Relaxed structures from a DFT study of these cases:
- RuO4 adsorbed on a full inhibitor layer of iodoethane (bound by EtI → C2H4* + I* + ½ H2; 2.5 per nm²) on bare Ru(0001)
- the reaction RuO4 → RuO3* + O* at a full inhibitor layer of iodoethane (bound by EtI → C2H4* + I* + ½ H2; 2.5 per nm²) on bare Ru(0001)
- RuO4 adsorbed on a full inhibitor layer of iodoethane (bound by EtI → C2H4* + I* + ½ H2; 2.5 per nm²), less one molecule per cell, on bare Ru(0001)
- the reaction RuO4 → RuO3* + O* at a full inhibitor layer of iodoethane (bound by EtI → C2H4* + I* + ½ H2; 2.5 per nm²), less one molecule per cell, on bare Ru(0001)

They can include metastable forms and reference structures, such as a clean host or a free molecule. Learned potentials proposed many of the starting structures, and made any amorphous part.

A slab (C8H16I4O4Ru101), relaxed in r2SCAN+rVV10 with the first 50 atoms held:
133
Lattice="13.485 0 0 -6.7425 11.6784 0 0 0 22.5" pbc="T T F"
Ru 0 1.557 6
Ru 2.697 1.557 6
Ru 5.394 1.557 6
Ru 8.091 1.557 6
Ru 10.788 1.557 6
Ru -1.349 3.893 6
Ru 1.348 3.893 6
Ru 4.045 3.893 6
Ru 6.742 3.893 6
Ru 9.439 3.893 6
Ru -2.697 6.229 6
Ru 0 6.229 6
Ru 2.697 6.229 6
Ru 5.394 6.229 6
Ru 8.091 6.229 6
Ru -4.046 8.564 6
Ru -1.349 8.564 6
Ru 1.348 8.564 6
Ru 4.045 8.564 6
Ru 6.742 8.564 6
Ru -5.394 10.9 6
Ru -2.697 10.9 6
Ru 0 10.9 6
Ru 2.697 10.9 6
Ru 5.394 10.9 6
Ru 1.348 0.779 8.126
Ru 4.045 0.779 8.126
Ru 6.742 0.779 8.126
Ru 9.439 0.779 8.126
Ru 12.136 0.779 8.126
Ru 0 3.114 8.126
Ru 2.697 3.114 8.126
Ru 5.394 3.114 8.126
Ru 8.091 3.114 8.126
Ru 10.788 3.114 8.126
Ru -1.349 5.45 8.126
Ru 1.348 5.45 8.126
Ru 4.045 5.45 8.126
Ru 6.742 5.45 8.126
Ru 9.439 5.45 8.126
Ru -2.697 7.786 8.126
Ru 0 7.786 8.126
Ru 2.697 7.786 8.126
Ru 5.394 7.786 8.126
Ru 8.091 7.786 8.126
Ru -4.046 10.121 8.126
Ru -1.349 10.121 8.126
Ru 1.348 10.121 8.126
Ru 4.045 10.121 8.126
Ru 6.742 10.121 8.126
Ru 0 1.558 10.223
Ru 2.705 1.55 10.244
Ru 5.392 1.56 10.25
Ru 8.089 1.562 10.239
Ru -1.347 3.877 10.25
Ru 1.343 3.893 10.241
Ru 4.047 3.903 10.24
Ru 6.75 3.893 10.239
Ru 0 6.218 10.249
Ru 2.695 6.24 10.246
Ru 5.391 6.224 10.24
Ru -1.343 8.585 10.25
Ru 1.355 8.578 10.246
Ru 6.748 8.57 10.23
Ru -2.707 10.898 10.24
Ru 10.802 1.567 10.266
Ru 9.442 3.888 10.271
Ru -2.704 6.212 10.251
Ru 8.099 6.22 10.253
Ru -4.053 8.577 10.273
Ru 4.026 8.57 10.252
Ru -5.39 10.887 10.263
Ru -0.008 10.894 10.267
Ru 2.687 10.897 10.256
Ru 5.408 10.896 10.26
Ru 12.094 0.714 12.321
Ru 1.374 0.773 12.282
Ru 4.068 0.792 12.299
Ru 6.717 0.778 12.284
Ru 9.421 0.768 12.268
Ru 2.69 3.113 12.261
Ru 5.377 3.117 12.272
Ru -1.332 5.442 12.28
Ru 1.356 5.461 12.286
Ru 4.03 5.463 12.288
Ru 6.717 5.456 12.275
Ru -2.668 7.762 12.268
Ru -0.007 7.794 12.276
Ru 2.689 7.778 12.306
Ru 5.396 7.784 12.274
Ru 8.069 7.8 12.296
Ru -1.387 10.126 12.305
Ru 4.066 10.141 12.3
Ru 6.762 10.156 12.335
Ru 0.028 3.073 12.393
Ru 8.066 3.11 12.351
Ru 10.791 3.087 12.372
Ru 9.442 5.436 12.365
Ru 1.344 10.152 12.421
Ru -4.048 10.091 12.472
C 1.277 2.43 14.099
C 4.947 11.306 14.172
C 1.448 11.447 14.213
O 10.717 2.888 14.312
H 2.212 2.982 14.334
O 7.966 3.058 14.293
O 9.447 5.507 14.299
H 4.179 10.484 14.29
H 9.119 0.336 14.415
H 1.41 1.356 14.356
C -3.025 10.32 14.387
C 6.304 10.774 14.359
H 7.321 0.365 14.505
C 0.062 3.059 14.533
I 6.617 6.942 14.539
I -1.245 6.972 14.547
C -4.101 9.408 14.548
H -1.99 9.937 14.478
I 2.696 6.17 14.572
C 1.431 10.051 14.559
I 4.954 2.044 14.674
H -3.902 8.355 14.712
H 11.332 0.458 14.789
H 6.356 9.789 14.834
H -3.127 11.314 14.798
H -6.486 11.461 14.838
H 0.12 4.064 14.937
H 2.333 9.58 14.933
H -0.723 2.448 14.957
H 0.522 9.65 14.995
H -4.995 9.767 15.045
Ru 9.386 3.861 15.128
O 9.389 3.892 16.808

A slab (C8H16I4Ru100), relaxed in r2SCAN+rVV10 with the first 50 atoms held:
128
Lattice="13.485 0 0 -6.7425 11.6784 0 0 0 22.5" pbc="T T F"
Ru 0 1.557 6
Ru 2.697 1.557 6
Ru 5.394 1.557 6
Ru 8.091 1.557 6
Ru 10.788 1.557 6
Ru -1.349 3.893 6
Ru 1.348 3.893 6
Ru 4.045 3.893 6
Ru 6.742 3.893 6
Ru 9.439 3.893 6
Ru -2.697 6.229 6
Ru 0 6.229 6
Ru 2.697 6.229 6
Ru 5.394 6.229 6
Ru 8.091 6.229 6
Ru -4.046 8.564 6
Ru -1.349 8.564 6
Ru 1.348 8.564 6
Ru 4.045 8.564 6
Ru 6.742 8.564 6
Ru -5.394 10.9 6
Ru -2.697 10.9 6
Ru 0 10.9 6
Ru 2.697 10.9 6
Ru 5.394 10.9 6
Ru 1.348 0.779 8.126
Ru 4.045 0.779 8.126
Ru 6.742 0.779 8.126
Ru 9.439 0.779 8.126
Ru 12.136 0.779 8.126
Ru 0 3.114 8.126
Ru 2.697 3.114 8.126
Ru 5.394 3.114 8.126
Ru 8.091 3.114 8.126
Ru 10.788 3.114 8.126
Ru -1.349 5.45 8.126
Ru 1.348 5.45 8.126
Ru 4.045 5.45 8.126
Ru 6.742 5.45 8.126
Ru 9.439 5.45 8.126
Ru -2.697 7.786 8.126
Ru 0 7.786 8.126
Ru 2.697 7.786 8.126
Ru 5.394 7.786 8.126
Ru 8.091 7.786 8.126
Ru -4.046 10.121 8.126
Ru -1.349 10.121 8.126
Ru 1.348 10.121 8.126
Ru 4.045 10.121 8.126
Ru 6.742 10.121 8.126
Ru 2.692 1.549 10.246
Ru 10.793 1.565 10.248
Ru -1.349 3.889 10.229
Ru 0.008 6.213 10.248
Ru -1.344 8.572 10.246
Ru 6.747 8.569 10.25
Ru -5.391 10.903 10.216
Ru -0.006 10.901 10.215
Ru 2.691 10.891 10.242
Ru 0.01 1.579 10.273
Ru 5.409 1.561 10.257
Ru 8.099 1.557 10.267
Ru 1.337 3.885 10.271
Ru 4.061 3.895 10.255
Ru 6.762 3.883 10.252
Ru 9.443 3.884 10.265
Ru -2.702 6.225 10.253
Ru 2.7 6.23 10.252
Ru 5.404 6.217 10.255
Ru 8.103 6.215 10.252
Ru -4.038 8.579 10.256
Ru 1.373 8.585 10.264
Ru 4.045 8.569 10.252
Ru -2.704 10.884 10.259
Ru 5.392 10.888 10.259
Ru 1.359 0.751 12.288
Ru 4.056 0.79 12.277
Ru 6.777 0.79 12.308
Ru 9.47 0.797 12.299
Ru 12.136 0.756 12.275
Ru 2.712 3.094 12.284
Ru 5.427 3.098 12.309
Ru 8.132 3.097 12.299
Ru 10.788 3.125 12.324
Ru -1.36 5.447 12.287
Ru 6.776 5.427 12.31
Ru 9.448 5.41 12.289
Ru 1.372 5.455 12.304
Ru 4.038 5.456 12.299
Ru -2.684 7.778 12.281
Ru -0.001 7.774 12.273
Ru 2.71 7.774 12.307
Ru 5.42 7.779 12.286
Ru 8.104 7.756 12.282
Ru -1.333 10.124 12.29
Ru 6.794 10.118 12.282
Ru 0.005 3.067 12.449
Ru -4.013 10.112 12.418
Ru 1.352 10.122 12.416
Ru 4.098 10.135 12.403
C 0.025 10.868 14.014
C -5.203 10.793 14.118
C 4.214 11.505 14.124
H -0.978 10.397 14.244
H 6.724 0.281 14.294
H 11.868 0.454 14.307
C -1.147 3.373 14.317
H 1.504 0.193 14.38
H 7.318 10.3 14.369
H 10.061 0.373 14.473
H 11.422 2.774 14.473
C -4.011 10.089 14.544
C 4.381 10.117 14.509
C 1.167 10.154 14.54
I 4.093 2.29 14.566
C 0.119 2.749 14.568
I 2.696 6.215 14.581
I 6.836 6.953 14.561
I -1.39 7.194 14.586
H -1.267 4.396 14.651
H 0.143 1.711 14.885
H 5.359 9.815 14.867
H 0.894 3.361 15.02
H -4.134 9.098 14.968
H 0.995 9.176 14.976
H 3.57 9.599 15.006
H -3.222 10.68 15
H 1.903 10.75 15.067

A slab (C8H16I4O4Ru101), relaxed in r2SCAN+rVV10 with the first 50 atoms held:
133
Lattice="13.485 0 0 -6.7425 11.6784 0 0 0 22.5" pbc="T T F"
Ru 0 1.557 6
Ru 2.697 1.557 6
Ru 5.394 1.557 6
Ru 8.091 1.557 6
Ru 10.788 1.557 6
Ru -1.349 3.893 6
Ru 1.348 3.893 6
Ru 4.045 3.893 6
Ru 6.742 3.893 6
Ru 9.439 3.893 6
Ru -2.697 6.229 6
Ru 0 6.229 6
Ru 2.697 6.229 6
Ru 5.394 6.229 6
Ru 8.091 6.229 6
Ru -4.046 8.564 6
Ru -1.349 8.564 6
Ru 1.348 8.564 6
Ru 4.045 8.564 6
Ru 6.742 8.564 6
Ru -5.394 10.9 6
Ru -2.697 10.9 6
Ru 0 10.9 6
Ru 2.697 10.9 6
Ru 5.394 10.9 6
Ru 1.348 0.779 8.126
Ru 4.045 0.779 8.126
Ru 6.742 0.779 8.126
Ru 9.439 0.779 8.126
Ru 12.136 0.779 8.126
Ru 0 3.114 8.126
Ru 2.697 3.114 8.126
Ru 5.394 3.114 8.126
Ru 8.091 3.114 8.126
Ru 10.788 3.114 8.126
Ru -1.349 5.45 8.126
Ru 1.348 5.45 8.126
Ru 4.045 5.45 8.126
Ru 6.742 5.45 8.126
Ru 9.439 5.45 8.126
Ru -2.697 7.786 8.126
Ru 0 7.786 8.126
Ru 2.697 7.786 8.126
Ru 5.394 7.786 8.126
Ru 8.091 7.786 8.126
Ru -4.046 10.121 8.126
Ru -1.349 10.121 8.126
Ru 1.348 10.121 8.126
Ru 4.045 10.121 8.126
Ru 6.742 10.121 8.126
Ru -0.012 1.544 10.246
Ru 2.695 1.552 10.243
Ru 5.386 1.562 10.24
Ru 10.796 1.552 10.231
Ru 1.347 3.896 10.232
Ru 4.044 3.901 10.241
Ru 6.741 3.894 10.234
Ru -0.001 6.217 10.247
Ru 2.692 6.241 10.243
Ru 5.393 6.223 10.232
Ru -1.345 8.583 10.245
Ru 4.026 8.563 10.242
Ru 6.747 8.575 10.236
Ru -2.71 10.897 10.248
Ru 2.69 10.905 10.245
Ru 8.096 1.56 10.267
Ru -1.348 3.87 10.261
Ru 9.45 3.883 10.265
Ru -2.702 6.215 10.254
Ru 8.105 6.216 10.264
Ru -4.052 8.574 10.262
Ru 1.361 8.584 10.256
Ru -5.386 10.89 10.253
Ru 0.01 10.887 10.283
Ru 5.402 10.912 10.25
Ru 9.339 0.728 12.337
Ru 1.357 0.771 12.288
Ru 4.047 0.786 12.286
Ru 6.707 0.811 12.286
Ru 2.687 3.107 12.264
Ru 5.377 3.119 12.28
Ru 8.049 3.125 12.347
Ru -1.335 5.436 12.292
Ru 1.358 5.459 12.283
Ru 4.027 5.462 12.284
Ru 6.711 5.451 12.271
Ru -2.658 7.777 12.267
Ru -0.002 7.794 12.266
Ru 2.7 7.78 12.307
Ru 5.397 7.78 12.266
Ru 8.063 7.796 12.288
Ru -1.375 10.134 12.292
Ru 4.063 10.093 12.297
Ru 6.764 10.156 12.318
Ru 12.122 0.723 12.414
Ru 0.063 3.089 12.392
Ru 10.814 3.174 12.369
Ru 9.442 5.509 12.368
Ru -4.046 10.087 12.469
Ru 1.329 10.169 12.47
O 10.678 1.585 13.504
C 1.288 2.412 14.097
H 4.427 10.176 14.226
C 5.182 11.032 14.181
H 1.378 1.329 14.344
H 2.246 2.93 14.343
O 8.212 3.044 14.32
O 9.288 5.718 14.335
C -3.128 10.291 14.432
C 6.519 10.507 14.409
C 0.081 3.067 14.528
I 6.541 6.88 14.535
C -4.088 9.256 14.521
H -2.064 10.025 14.522
C 1.751 11.145 14.473
I 5.319 1.733 14.571
Ru 9.748 3.981 14.592
I 2.687 6.16 14.568
I -1.194 6.97 14.555
H -3.773 8.227 14.647
C 0.968 9.962 14.59
H 8.015 0.422 14.671
H 11.529 0.13 14.839
H 2.779 11.104 14.801
H -0.721 2.469 14.945
H 6.567 9.533 14.892
H -0.074 10.068 14.874
H -6.281 11.214 14.875
H -3.349 11.258 14.866
H 0.156 4.06 14.957
H 1.436 9.058 14.964
H -5.026 9.478 15.002
O 10.921 3.553 15.727

A slab (C6H12I3O4Ru101), relaxed in r2SCAN+rVV10 with the first 50 atoms held:
126
Lattice="13.485 0 0 -6.7425 11.6784 0 0 0 22.5" pbc="T T F"
Ru 0 1.557 6
Ru 2.697 1.557 6
Ru 5.394 1.557 6
Ru 8.091 1.557 6
Ru 10.788 1.557 6
Ru -1.349 3.893 6
Ru 1.348 3.893 6
Ru 4.045 3.893 6
Ru 6.742 3.893 6
Ru 9.439 3.893 6
Ru -2.697 6.229 6
Ru 0 6.229 6
Ru 2.697 6.229 6
Ru 5.394 6.229 6
Ru 8.091 6.229 6
Ru -4.046 8.564 6
Ru -1.349 8.564 6
Ru 1.348 8.564 6
Ru 4.045 8.564 6
Ru 6.742 8.564 6
Ru -5.394 10.9 6
Ru -2.697 10.9 6
Ru 0 10.9 6
Ru 2.697 10.9 6
Ru 5.394 10.9 6
Ru 1.348 0.779 8.126
Ru 4.045 0.779 8.126
Ru 6.742 0.779 8.126
Ru 9.439 0.779 8.126
Ru 12.136 0.779 8.126
Ru 0 3.114 8.126
Ru 2.697 3.114 8.126
Ru 5.394 3.114 8.126
Ru 8.091 3.114 8.126
Ru 10.788 3.114 8.126
Ru -1.349 5.45 8.126
Ru 1.348 5.45 8.126
Ru 4.045 5.45 8.126
Ru 6.742 5.45 8.126
Ru 9.439 5.45 8.126
Ru -2.697 7.786 8.126
Ru 0 7.786 8.126
Ru 2.697 7.786 8.126
Ru 5.394 7.786 8.126
Ru 8.091 7.786 8.126
Ru -4.046 10.121 8.126
Ru -1.349 10.121 8.126
Ru 1.348 10.121 8.126
Ru 4.045 10.121 8.126
Ru 6.742 10.121 8.126
Ru 0.015 1.565 10.249
Ru 5.401 1.553 10.248
Ru 10.797 1.561 10.223
Ru -1.354 3.871 10.244
Ru 1.338 3.897 10.209
Ru 2.7 6.201 10.22
Ru 5.398 6.232 10.245
Ru 8.099 6.23 10.247
Ru 1.35 8.566 10.217
Ru 4.038 8.562 10.242
Ru -2.683 10.909 10.221
Ru 5.398 10.896 10.241
Ru 8.102 1.547 10.279
Ru 2.71 1.558 10.268
Ru 4.036 3.881 10.266
Ru 6.739 3.892 10.254
Ru 9.457 3.886 10.269
Ru -2.698 6.218 10.254
Ru 0.01 6.237 10.253
Ru -4.046 8.579 10.263
Ru -1.337 8.572 10.261
Ru 6.741 8.564 10.256
Ru -5.375 10.887 10.256
Ru 0.024 10.898 10.259
Ru 2.705 10.896 10.267
Ru 1.337 0.763 12.295
Ru 4.059 0.761 12.298
Ru 0.008 3.136 12.294
Ru 5.401 3.103 12.288
Ru 8.093 3.136 12.314
Ru 10.786 3.073 12.288
Ru -1.361 5.438 12.294
Ru 1.362 5.432 12.292
Ru 4.068 5.445 12.268
Ru 9.431 5.435 12.319
Ru 6.751 5.463 12.299
Ru 2.707 7.715 12.335
Ru -2.672 7.767 12.282
Ru 0.026 7.793 12.298
Ru 5.337 7.78 12.323
Ru 8.072 7.79 12.298
Ru -1.356 10.109 12.309
Ru 4.099 10.144 12.349
Ru 6.755 10.124 12.292
Ru 6.805 0.746 12.414
Ru 9.454 0.826 12.356
Ru 12.17 0.803 12.365
Ru 2.704 3.105 12.414
Ru -4.026 10.108 12.425
Ru 1.361 10.051 12.466
O 1.489 11.619 13.662
O 3.943 7.451 13.914
C 13.33 0.198 14.123
C 1.496 3.892 14.062
C -2.755 10.819 14.067
H 4.031 0.228 14.337
H 0.845 0.657 14.336
H 1.442 4.998 14.283
O 4.08 10.117 14.282
H -1.755 10.35 14.303
H 0.529 3.418 14.359
H 6.564 10.814 14.433
C 12.184 0.996 14.502
C 2.707 3.25 14.536
I -1.315 6.971 14.544
Ru 2.695 8.91 14.506
I 6.628 2.512 14.609
I 8.036 6.288 14.558
C -3.909 10.092 14.553
H 11.344 0.479 14.95
H -1.125 1.998 14.88
H 3.486 3.891 14.939
H -3.739 9.107 14.973
H 2.612 2.299 15.052
H -4.687 10.656 15.058
O 1.573 8.848 15.747

A slab (C6H12I3O4Ru101), relaxed in r2SCAN+rVV10 with the first 50 atoms held:
126
Lattice="13.485 0 0 -6.7425 11.6784 0 0 0 22.5" pbc="T T F"
Ru 0 1.557 6
Ru 2.697 1.557 6
Ru 5.394 1.557 6
Ru 8.091 1.557 6
Ru 10.788 1.557 6
Ru -1.349 3.893 6
Ru 1.348 3.893 6
Ru 4.045 3.893 6
Ru 6.742 3.893 6
Ru 9.439 3.893 6
Ru -2.697 6.229 6
Ru 0 6.229 6
Ru 2.697 6.229 6
Ru 5.394 6.229 6
Ru 8.091 6.229 6
Ru -4.046 8.564 6
Ru -1.349 8.564 6
Ru 1.348 8.564 6
Ru 4.045 8.564 6
Ru 6.742 8.564 6
Ru -5.394 10.9 6
Ru -2.697 10.9 6
Ru 0 10.9 6
Ru 2.697 10.9 6
Ru 5.394 10.9 6
Ru 1.348 0.779 8.126
Ru 4.045 0.779 8.126
Ru 6.742 0.779 8.126
Ru 9.439 0.779 8.126
Ru 12.136 0.779 8.126
Ru 0 3.114 8.126
Ru 2.697 3.114 8.126
Ru 5.394 3.114 8.126
Ru 8.091 3.114 8.126
Ru 10.788 3.114 8.126
Ru -1.349 5.45 8.126
Ru 1.348 5.45 8.126
Ru 4.045 5.45 8.126
Ru 6.742 5.45 8.126
Ru 9.439 5.45 8.126
Ru -2.697 7.786 8.126
Ru 0 7.786 8.126
Ru 2.697 7.786 8.126
Ru 5.394 7.786 8.126
Ru 8.091 7.786 8.126
Ru -4.046 10.121 8.126
Ru -1.349 10.121 8.126
Ru 1.348 10.121 8.126
Ru 4.045 10.121 8.126
Ru 6.742 10.121 8.126
Ru 5.393 1.555 10.247
Ru 10.78 1.556 10.214
Ru 1.341 3.891 10.211
Ru -2.694 6.222 10.249
Ru 0.011 6.227 10.246
Ru 2.703 6.186 10.234
Ru 5.383 6.221 10.243
Ru 8.094 6.23 10.248
Ru 1.336 8.59 10.231
Ru 4.069 8.572 10.242
Ru -2.682 10.897 10.22
Ru 2.689 10.893 10.245
Ru 8.096 1.545 10.254
Ru 0.003 1.552 10.262
Ru 2.699 1.563 10.267
Ru -1.353 3.872 10.259
Ru 4.038 3.876 10.261
Ru 6.738 3.89 10.255
Ru 9.457 3.891 10.259
Ru -4.045 8.577 10.261
Ru -1.35 8.579 10.263
Ru 6.74 8.568 10.255
Ru -5.391 10.887 10.27
Ru 0.002 10.886 10.251
Ru 5.403 10.901 10.261
Ru 2.614 7.731 12.232
Ru 1.329 0.758 12.285
Ru 4.04 0.762 12.295
Ru 6.766 0.78 12.29
Ru 9.479 0.77 12.28
Ru 0.035 3.109 12.305
Ru 5.405 3.092 12.297
Ru 8.094 3.097 12.284
Ru 10.814 3.098 12.307
Ru -1.346 5.449 12.289
Ru 1.372 5.439 12.293
Ru 9.444 5.432 12.305
Ru 6.771 5.464 12.286
Ru -2.679 7.77 12.287
Ru 0.015 7.778 12.29
Ru 8.111 7.762 12.303
Ru -1.329 10.12 12.316
Ru 6.718 10.104 12.317
Ru 12.164 0.8 12.402
Ru 2.711 3.109 12.41
Ru 4.079 5.516 12.355
Ru 5.415 7.734 12.443
Ru -4.058 10.122 12.4
Ru 1.401 10.098 12.373
Ru 4.03 10.137 12.427
O 5.285 9.274 13.851
O 4.643 6.6 13.985
O 2.669 10.111 13.967
C 10.976 1.462 14.13
C 1.498 3.884 14.062
C -2.811 10.856 14.057
H 4.007 0.275 14.294
H 0.509 3.425 14.328
H 1.473 4.981 14.312
H -1.844 10.359 14.339
H 10.029 0.937 14.382
H 10.901 2.546 14.387
Ru 3.545 8.283 14.372
C 12.189 0.789 14.54
C 2.676 3.183 14.54
I -1.287 7.006 14.545
C -4.019 10.21 14.532
I 6.777 2.281 14.561
I 8.118 6.227 14.57
H 5.354 11.464 14.946
H -0.517 1.39 14.999
H 2.522 2.22 15.018
H 3.47 3.78 14.977
H -3.925 9.234 14.997
H -4.79 10.839 14.969
O 2.609 7.776 15.675

A slab (C6H12I3O4Ru101), relaxed in r2SCAN+rVV10 with the first 50 atoms held:
126
Lattice="13.485 0 0 -6.7425 11.6784 0 0 0 22.5" pbc="T T F"
Ru 0 1.557 6
Ru 2.697 1.557 6
Ru 5.394 1.557 6
Ru 8.091 1.557 6
Ru 10.788 1.557 6
Ru -1.349 3.893 6
Ru 1.348 3.893 6
Ru 4.045 3.893 6
Ru 6.742 3.893 6
Ru 9.439 3.893 6
Ru -2.697 6.229 6
Ru 0 6.229 6
Ru 2.697 6.229 6
Ru 5.394 6.229 6
Ru 8.091 6.229 6
Ru -4.046 8.564 6
Ru -1.349 8.564 6
Ru 1.348 8.564 6
Ru 4.045 8.564 6
Ru 6.742 8.564 6
Ru -5.394 10.9 6
Ru -2.697 10.9 6
Ru 0 10.9 6
Ru 2.697 10.9 6
Ru 5.394 10.9 6
Ru 1.348 0.779 8.126
Ru 4.045 0.779 8.126
Ru 6.742 0.779 8.126
Ru 9.439 0.779 8.126
Ru 12.136 0.779 8.126
Ru 0 3.114 8.126
Ru 2.697 3.114 8.126
Ru 5.394 3.114 8.126
Ru 8.091 3.114 8.126
Ru 10.788 3.114 8.126
Ru -1.349 5.45 8.126
Ru 1.348 5.45 8.126
Ru 4.045 5.45 8.126
Ru 6.742 5.45 8.126
Ru 9.439 5.45 8.126
Ru -2.697 7.786 8.126
Ru 0 7.786 8.126
Ru 2.697 7.786 8.126
Ru 5.394 7.786 8.126
Ru 8.091 7.786 8.126
Ru -4.046 10.121 8.126
Ru -1.349 10.121 8.126
Ru 1.348 10.121 8.126
Ru 4.045 10.121 8.126
Ru 6.742 10.121 8.126
Ru 10.787 1.555 10.244
Ru -1.354 3.87 10.249
Ru 1.34 3.896 10.212
Ru 0.005 6.226 10.246
Ru 8.095 6.225 10.249
Ru 1.364 8.57 10.236
Ru 4.042 8.561 10.241
Ru -2.689 10.903 10.217
Ru 2.702 10.892 10.246
Ru 8.1 1.548 10.254
Ru 0.009 1.565 10.25
Ru 2.707 1.561 10.268
Ru 5.389 1.558 10.256
Ru 4.038 3.884 10.265
Ru 6.741 3.894 10.261
Ru 9.456 3.892 10.265
Ru -2.702 6.22 10.254
Ru 2.698 6.223 10.253
Ru 5.389 6.222 10.253
Ru -4.051 8.579 10.268
Ru -1.349 8.573 10.252
Ru 6.745 8.567 10.26
Ru -5.384 10.886 10.259
Ru 0.015 10.882 10.257
Ru 5.39 10.892 10.252
Ru 1.333 0.765 12.293
Ru 4.033 0.761 12.295
Ru 6.756 0.777 12.277
Ru 9.47 0.788 12.283
Ru 0.01 3.132 12.298
Ru 5.402 3.105 12.311
Ru 8.114 3.085 12.299
Ru 10.804 3.098 12.291
Ru -1.358 5.44 12.298
Ru 1.364 5.425 12.284
Ru 4.076 5.445 12.278
Ru 9.435 5.433 12.32
Ru 6.734 5.462 12.312
Ru 2.712 7.735 12.337
Ru -2.674 7.768 12.284
Ru 0.005 7.774 12.266
Ru 5.384 7.777 12.276
Ru 8.082 7.781 12.306
Ru -1.363 10.124 12.294
Ru 4.058 10.101 12.342
Ru 6.748 10.12 12.298
Ru 12.168 0.799 12.375
Ru 2.711 3.109 12.414
Ru -4.035 10.114 12.435
Ru 1.334 10.121 12.366
C 13.32 0.18 14.122
C 1.515 3.881 14.079
C -2.771 10.821 14.08
H 0.831 0.645 14.34
H 1.463 4.982 14.304
O 2.774 7.572 14.28
O 4.162 9.985 14.29
O 1.344 10.203 14.305
H -1.769 10.36 14.309
H 4.006 0.227 14.351
H 0.552 3.402 14.375
H 6.564 10.792 14.424
C 12.169 0.966 14.516
C 2.73 3.234 14.539
I -1.285 6.994 14.55
I 6.783 2.252 14.555
I 8.043 6.244 14.563
C -3.921 10.081 14.56
H 12.338 1.966 14.902
H 3.51 3.87 14.948
H 11.342 0.437 14.973
H 2.635 2.278 15.047
H -3.741 9.096 14.977
Ru 2.689 9.224 15.105
H -4.703 10.634 15.067
O 2.647 9.2 16.785

A slab (C6H12I3O4Ru101), relaxed in r2SCAN+rVV10 with the first 50 atoms held:
126
Lattice="13.485 0 0 -6.7425 11.6784 0 0 0 22.5" pbc="T T F"
Ru 0 1.557 6
Ru 2.697 1.557 6
Ru 5.394 1.557 6
Ru 8.091 1.557 6
Ru 10.788 1.557 6
Ru -1.349 3.893 6
Ru 1.348 3.893 6
Ru 4.045 3.893 6
Ru 6.742 3.893 6
Ru 9.439 3.893 6
Ru -2.697 6.229 6
Ru 0 6.229 6
Ru 2.697 6.229 6
Ru 5.394 6.229 6
Ru 8.091 6.229 6
Ru -4.046 8.564 6
Ru -1.349 8.564 6
Ru 1.348 8.564 6
Ru 4.045 8.564 6
Ru 6.742 8.564 6
Ru -5.394 10.9 6
Ru -2.697 10.9 6
Ru 0 10.9 6
Ru 2.697 10.9 6
Ru 5.394 10.9 6
Ru 1.348 0.779 8.126
Ru 4.045 0.779 8.126
Ru 6.742 0.779 8.126
Ru 9.439 0.779 8.126
Ru 12.136 0.779 8.126
Ru 0 3.114 8.126
Ru 2.697 3.114 8.126
Ru 5.394 3.114 8.126
Ru 8.091 3.114 8.126
Ru 10.788 3.114 8.126
Ru -1.349 5.45 8.126
Ru 1.348 5.45 8.126
Ru 4.045 5.45 8.126
Ru 6.742 5.45 8.126
Ru 9.439 5.45 8.126
Ru -2.697 7.786 8.126
Ru 0 7.786 8.126
Ru 2.697 7.786 8.126
Ru 5.394 7.786 8.126
Ru 8.091 7.786 8.126
Ru -4.046 10.121 8.126
Ru -1.349 10.121 8.126
Ru 1.348 10.121 8.126
Ru 4.045 10.121 8.126
Ru 6.742 10.121 8.126
Ru 5.392 1.554 10.25
Ru 10.775 1.554 10.213
Ru 1.337 3.887 10.212
Ru -2.699 6.221 10.247
Ru 0.006 6.225 10.243
Ru 2.705 6.189 10.227
Ru 5.381 6.224 10.243
Ru 8.089 6.229 10.248
Ru 1.339 8.591 10.222
Ru 6.746 8.575 10.245
Ru -5.379 10.897 10.239
Ru -2.682 10.896 10.217
Ru 0.001 1.55 10.263
Ru 8.091 1.544 10.256
Ru 2.699 1.565 10.263
Ru -1.355 3.87 10.257
Ru 4.037 3.88 10.268
Ru 6.736 3.887 10.257
Ru 9.454 3.89 10.259
Ru -4.049 8.577 10.259
Ru -1.354 8.577 10.263
Ru 4.063 8.569 10.256
Ru 0.006 10.885 10.259
Ru 2.692 10.889 10.253
Ru 5.409 10.903 10.252
Ru 1.323 0.746 12.279
Ru 4.031 0.762 12.294
Ru 6.768 0.77 12.297
Ru 9.468 0.771 12.291
Ru 0.026 3.099 12.309
Ru 5.398 3.094 12.302
Ru 8.089 3.095 12.286
Ru 10.811 3.098 12.306
Ru -1.358 5.443 12.286
Ru 1.361 5.428 12.287
Ru 9.437 5.432 12.306
Ru 4.09 5.532 12.343
Ru 6.764 5.455 12.29
Ru 2.573 7.704 12.253
Ru -2.689 7.765 12.286
Ru 0 7.776 12.284
Ru 8.104 7.756 12.301
Ru -1.348 10.117 12.317
Ru 6.698 10.099 12.315
Ru 12.151 0.799 12.401
Ru 2.698 3.097 12.41
Ru -4.067 10.121 12.392
Ru 1.43 10.095 12.364
Ru 5.391 7.75 12.458
Ru 4.03 10.102 12.454
O 5.483 9.367 13.718
O 4.521 6.731 14.026
O 2.724 9.871 14.026
C -2.818 10.854 14.05
C 10.92 1.452 14.097
C 1.487 3.884 14.058
H 3.996 0.273 14.293
H 9.963 0.922 14.336
H 0.501 3.422 14.331
H 1.457 4.983 14.306
H -1.846 10.359 14.326
H 10.834 2.534 14.367
C 12.123 0.777 14.538
C 2.667 3.191 14.54
I -1.304 7.007 14.537
Ru 3.155 8.032 14.521
C -4.019 10.198 14.526
I 6.768 2.284 14.563
I 8.079 6.225 14.567
H 5.281 11.45 14.934
H -0.598 1.382 15.018
H 2.519 2.229 15.025
H 3.46 3.793 14.973
H -3.917 9.221 14.987
H -4.797 10.818 14.962
O 2.082 7.374 15.637
